Relaxed surfaces of V3Sc3Cr2Co4O16 (P21)

Miller indices refer to the conventional cell with roughly a = 8.4 Å, b = 8.5 Å, c = 8.5 Å, beta = 89.5°. A slab's termination, or an adsorbate's site, needn't be the most stable one. Unless it was free, the lattice is the bulk crystal's, which may come from another functional.

A (001) slab (16 Co, 8 Cr, 64 O, 12 Sc and 12 V atoms), relaxed in r2SCAN:
112
Lattice="8.444 0 0 0 8.4889 0 0 0 31.8251" pbc="T T F"
Co 6.525 2.2 8.158
O 7.71 0.864 8.395
O 1.179 3.004 8.445
O 7.142 5.312 8.386
O 3.142 1.183 8.451
O 3.512 5.268 8.502
Sc 7.557 7.283 8.521
Cr 1.251 1.07 8.599
Sc 3.156 3.19 8.559
O 5.488 7.318 8.579
O 5.259 3.395 8.651
V 5.303 5.472 8.716
O 1.134 7.585 8.662
Co 8.432 4.177 9.387
Co 4.352 0.107 9.478
O 1.133 0.995 10.502
V 3.224 5.409 10.54
V 1.272 7.423 10.528
Sc 7.473 1.118 10.589
O 3.337 3.382 10.59
O 5.267 5.256 10.587
O 1.243 5.374 10.558
O 7.669 7.478 10.556
Cr 5.332 3.244 10.665
O 7.318 3.199 10.738
O 3.228 7.39 10.686
O 5.373 1.251 10.781
Co 2.206 2.166 11.671
Co 6.436 6.412 11.709
O 5.415 3.171 12.627
O 3.197 5.491 12.604
O 1.257 7.43 12.565
O 7.354 1.181 12.697
Sc 1.115 5.348 12.661
Cr 3.254 7.486 12.677
O 5.24 7.574 12.739
O 3.344 0.989 12.781
V 5.33 1.135 12.773
O 0.975 3.243 12.773
V 7.399 3.185 12.759
O 7.466 5.196 12.867
Co 0.121 0.011 13.766
Co 4.284 4.297 13.764
O 3.29 7.577 14.671
O 5.281 1.041 14.78
V 3.289 1.086 14.812
O 7.468 3.307 14.789
O 1.02 5.249 14.784
Sc 5.369 7.401 14.806
O 3.206 3.068 14.891
Sc 1.083 3.164 14.866
Cr 7.458 5.285 14.858
O 7.447 7.288 14.867
O 1.284 1.083 14.967
O 5.467 5.337 14.972
Co 2.241 6.389 15.854
Co 6.44 2.145 15.971
O 3.214 1.092 16.853
O 7.397 5.327 16.858
O 5.475 7.312 16.934
Cr 1.222 1.04 16.967
O 7.661 1.005 17.041
O 1.233 3.044 16.958
Sc 3.311 3.157 17.019
O 3.399 5.285 17.045
V 5.392 5.33 17.013
Sc 7.598 7.408 16.959
O 1.212 7.552 17.036
O 5.391 3.333 17.154
Co 4.396 0.052 18.061
Co 0.116 4.255 18.059
O 1.215 0.951 18.958
O 5.337 5.234 19.044
Cr 5.427 3.241 19.148
O 3.44 3.329 19.086
O 1.326 5.425 19.128
V 3.351 5.379 19.052
V 1.281 7.43 19.066
O 7.706 7.488 19.052
Sc 7.565 1.103 19.164
O 5.484 1.246 19.221
O 3.265 7.416 19.198
O 7.424 3.185 19.26
Co 2.245 2.167 20.116
Co 6.474 6.411 20.154
O 3.308 5.496 21.044
O 5.452 3.146 21.139
O 1.363 7.443 21.087
O 3.413 1.012 21.238
Sc 1.207 5.363 21.236
Cr 3.349 7.489 21.16
O 5.344 7.626 21.235
O 7.438 1.129 21.267
V 5.457 1.165 21.285
O 1.012 3.234 21.269
V 7.409 3.178 21.297
O 7.548 5.239 21.323
Co 4.329 4.351 22.347
Co 0.249 8.422 22.438
V 3.378 1.228 23.109
O 3.192 3.073 23.246
O 7.546 3.341 23.163
Cr 7.429 5.315 23.226
O 3.422 7.639 23.174
O 5.168 1.023 23.323
Sc 1.124 3.039 23.304
Sc 5.524 7.434 23.266
O 1.539 1.068 23.439
O 0.97 5.108 23.43
O 5.538 5.428 23.374
O 7.502 7.248 23.38
Co 2.156 6.445 23.667

A (001) slab (16 Co, 8 Cr, 64 O, 12 Sc and 12 V atoms), relaxed in r2SCAN:
112
Lattice="8.444 0 0 0 8.4889 0 0 0 31.9971" pbc="T T F"
Co 2.335 6.449 8.242
O 3.109 1.101 8.492
O 3.573 5.173 8.456
O 7.263 5.373 8.47
O 1.032 7.637 8.506
O 7.661 0.98 8.638
O 1.256 3.05 8.582
O 5.387 7.21 8.625
Sc 7.378 7.498 8.578
Cr 1.175 1.148 8.675
Sc 3.293 3.058 8.652
O 5.32 3.4 8.827
V 5.516 5.289 8.796
Co 0.062 4.216 9.514
Co 4.305 0.033 9.57
O 1.139 0.95 10.575
Sc 7.443 1.19 10.631
V 3.237 5.396 10.59
V 1.168 7.445 10.646
O 7.61 7.508 10.611
O 3.349 3.366 10.675
O 5.3 5.248 10.66
O 1.202 5.428 10.677
O 5.363 1.24 10.834
Cr 5.342 3.232 10.752
O 7.334 3.232 10.811
O 3.172 7.408 10.791
Co 2.206 2.153 11.755
Co 6.439 6.422 11.793
O 3.216 5.475 12.633
O 5.429 3.16 12.729
O 1.261 7.432 12.67
V 5.338 1.126 12.847
O 7.352 1.192 12.787
V 7.406 3.19 12.843
Sc 1.126 5.354 12.774
Cr 3.256 7.479 12.757
O 5.241 7.569 12.821
O 3.345 0.983 12.866
O 0.984 3.245 12.854
O 7.475 5.203 12.952
Co 4.29 4.288 13.845
Co 0.11 0.017 13.853
O 3.291 7.569 14.762
O 5.28 1.036 14.855
V 3.287 1.079 14.898
O 7.473 3.309 14.87
O 1.028 5.247 14.878
Cr 7.459 5.284 14.943
Sc 5.367 7.398 14.891
O 3.207 3.066 14.976
Sc 1.086 3.157 14.954
O 7.446 7.286 14.956
O 1.283 1.081 15.055
O 5.467 5.333 15.053
Co 6.433 2.146 16.042
Co 2.247 6.39 15.955
O 3.213 1.088 16.944
O 7.398 5.325 16.942
O 1.235 3.042 17.041
O 5.473 7.31 17.021
Sc 7.594 7.402 17.043
Cr 1.221 1.04 17.054
O 7.652 1.003 17.119
Sc 3.313 3.153 17.106
O 3.401 5.28 17.142
V 5.393 5.323 17.099
O 1.207 7.553 17.127
O 5.389 3.324 17.235
Co 0.126 4.262 18.144
Co 4.39 0.043 18.152
O 1.206 0.959 19.045
O 5.336 5.228 19.131
V 3.342 5.371 19.15
O 7.697 7.489 19.143
Sc 7.555 1.11 19.224
Cr 5.424 3.235 19.24
O 3.44 3.325 19.176
O 1.329 5.436 19.21
V 1.274 7.434 19.154
O 7.419 3.188 19.327
O 3.252 7.405 19.268
O 5.464 1.23 19.364
Co 2.242 2.177 20.204
Co 6.475 6.398 20.242
O 5.509 3.163 21.206
O 3.318 5.484 21.163
O 1.347 7.476 21.186
Cr 3.339 7.477 21.245
O 3.38 1.003 21.337
O 7.478 1.183 21.32
O 5.332 7.611 21.322
V 5.443 1.152 21.407
V 7.513 3.201 21.352
O 1.071 3.264 21.386
O 7.542 5.195 21.422
Sc 1.237 5.435 21.367
Co 4.376 4.277 22.427
Co 0.175 8.46 22.483
V 3.164 1.045 23.201
O 3.361 7.644 23.17
Cr 7.505 5.393 23.322
Sc 5.388 7.303 23.345
O 3.293 2.966 23.372
Sc 1.303 3.254 23.419
O 1.02 5.225 23.359
O 7.424 7.295 23.415
O 5.107 0.928 23.541
O 1.418 1.128 23.527
O 7.648 3.393 23.491
O 5.571 5.345 23.505
Co 6.346 2.204 23.756

A (111) slab (24 Co, 12 Cr, 96 O, 18 Sc and 18 V atoms), relaxed in r2SCAN with the first 68 atoms held:
168
Lattice="11.9298 0 0 -5.921 10.407 0 0 0 29.5943" pbc="T T F"
Co -1.399 2.614 11.732
Co 4.549 2.577 11.719
Co 1.575 7.827 11.745
Co -4.373 7.828 11.786
V 1.653 4.338 12.323
Sc 7.574 4.415 12.366
Cr -1.412 9.506 12.361
Sc 4.521 9.621 12.368
Co 1.576 0.883 12.972
Co 7.49 0.867 12.96
Co -1.401 6.085 12.969
Co 4.616 6.09 12.989
O 0.244 5.128 13.538
O 1.681 2.772 13.587
O 3.051 5.094 13.59
O -1.403 7.958 13.617
O 4.522 7.964 13.648
O -2.771 10.274 13.591
O -0.013 10.263 13.576
O 11.861 0.03 13.687
O 10.441 2.58 13.724
O 4.588 2.691 13.701
O 7.532 2.728 13.669
O 6.197 5.175 13.739
O 8.955 5.165 13.723
O 1.602 7.924 13.727
O 3.134 10.377 13.701
O -4.288 7.772 13.778
Sc 4.531 0.901 14.748
Sc 1.663 6.103 14.744
V 10.452 0.916 14.835
Sc 0.107 3.432 14.813
V 8.995 3.444 14.845
Cr 3.116 3.509 14.767
V 6.101 3.494 14.823
V -2.811 8.647 14.844
V 0.084 8.684 14.804
Cr 3.069 8.742 14.809
Cr 7.596 6.072 14.855
Sc 6.078 8.673 14.865
O 3.135 1.883 15.932
O 1.662 4.347 15.885
O 4.583 4.259 15.897
O 7.587 4.374 15.9
O 0.198 7.063 15.946
O -1.347 9.52 15.908
O 1.597 9.478 15.933
O 4.503 9.612 15.894
O -0.072 1.772 16.046
O 5.986 1.88 15.975
O -1.457 4.16 16.023
O -2.984 6.967 15.989
O 6.257 6.96 16.025
O 3.05 7.104 15.958
O -4.256 9.419 16.03
O 9.169 1.808 16.052
Co -1.372 6.059 16.629
Co 4.61 6.097 16.643
Co 1.575 0.903 16.656
Co 7.556 0.903 16.697
V -4.268 7.82 17.234
Cr -1.412 2.582 17.271
Sc 4.521 2.697 17.278
Sc 1.653 7.898 17.276
Co 1.569 4.349 17.871
Co 7.585 4.366 17.883
Co -1.305 9.573 17.899
Co 4.608 9.568 17.88
Cr 4.575 6.105 7.469
Sc -1.607 6.153 7.546
Sc 1.478 0.907 7.584
Co 7.416 7.82 8.227
Co -1.396 2.617 8.265
O -0.093 6.86 8.541
Co 1.581 7.808 8.5
Co 4.555 2.592 8.578
O -1.539 4.542 8.609
O 3.147 6.773 8.585
O 5.911 6.776 8.644
O -4.379 9.669 8.628
O 2.881 1.676 8.687
O 6.078 1.678 8.721
O 4.503 4.432 8.684
O 9.062 1.649 8.751
O 0.206 1.706 8.797
O -2.883 6.922 8.773
O 1.744 9.558 8.806
O 7.505 4.507 8.921
O -1.489 9.466 8.927
O 4.67 9.661 8.92
O 1.648 4.271 8.96
Sc 7.603 2.605 9.708
Cr 9.038 0.061 9.838
Sc 0.151 10.381 9.8
Sc 0.094 5.149 9.925
V 3.099 5.146 9.897
V 6.021 5.171 9.902
Cr -2.967 5.259 9.944
V -1.459 7.843 9.937
Sc 4.516 7.862 9.854
V -2.89 10.35 9.941
V -5.863 10.405 9.94
Cr 1.583 2.601 9.97
O 10.497 0.794 11.037
O 1.575 0.863 10.975
O 7.574 0.887 10.963
O 8.984 3.647 11.042
O 7.527 6.01 11.047
O -1.458 6.111 10.973
O 4.562 6.052 10.972
O 4.454 0.665 11.131
O 0.248 3.471 11.106
O 2.934 3.482 11.085
O 6.109 3.618 11.069
O 1.65 5.944 11.084
O -0.108 8.649 11.121
O -2.774 8.739 11.142
O 3.149 8.795 11.05
O 5.997 8.79 11.066
O 6.284 8.576 18.316
O 7.701 6.261 18.405
O -2.913 8.549 18.382
O 4.543 1.038 18.529
O 10.548 1.027 18.483
O -0.021 3.322 18.467
O 9.144 3.304 18.496
O 1.601 6.224 18.55
O 1.608 0.973 18.606
O 3.161 3.484 18.589
O 5.95 3.485 18.569
O 4.533 5.983 18.617
O -1.284 6.157 18.595
O 3.036 8.63 18.613
O 0.28 8.682 18.62
O 7.624 0.853 18.686
V 0.101 1.72 19.738
V 9.143 1.741 19.709
Cr 3.055 1.801 19.706
Cr -2.795 6.964 19.665
Cr 1.67 9.529 19.734
Sc 6.054 1.769 19.761
Sc -1.365 4.401 19.757
V 4.542 4.377 19.823
V 0.178 6.947 19.821
V 3.082 6.884 19.799
Sc 6.122 6.902 19.777
Sc -4.242 9.599 19.778
O 0.039 0.136 20.629
O -4.249 7.808 20.64
O -1.389 2.545 20.679
O 1.519 2.517 20.666
O 4.49 2.743 20.686
O -2.859 5.352 20.706
O -1.284 7.73 20.66
O 1.638 7.841 20.7
O 3.136 0.191 20.757
O 5.971 5.097 20.751
O 3.153 5.242 20.759
O 0.164 5.368 20.754
O 4.524 7.7 20.758
O 8.941 0.092 20.913
O 6.281 0.019 21.008
O 7.657 2.466 21.019
Co -1.331 9.544 20.983
Co 4.589 9.478 21.019
Co 1.61 4.297 21.067
Co 7.617 4.364 21.096
V 7.632 0.864 22.106
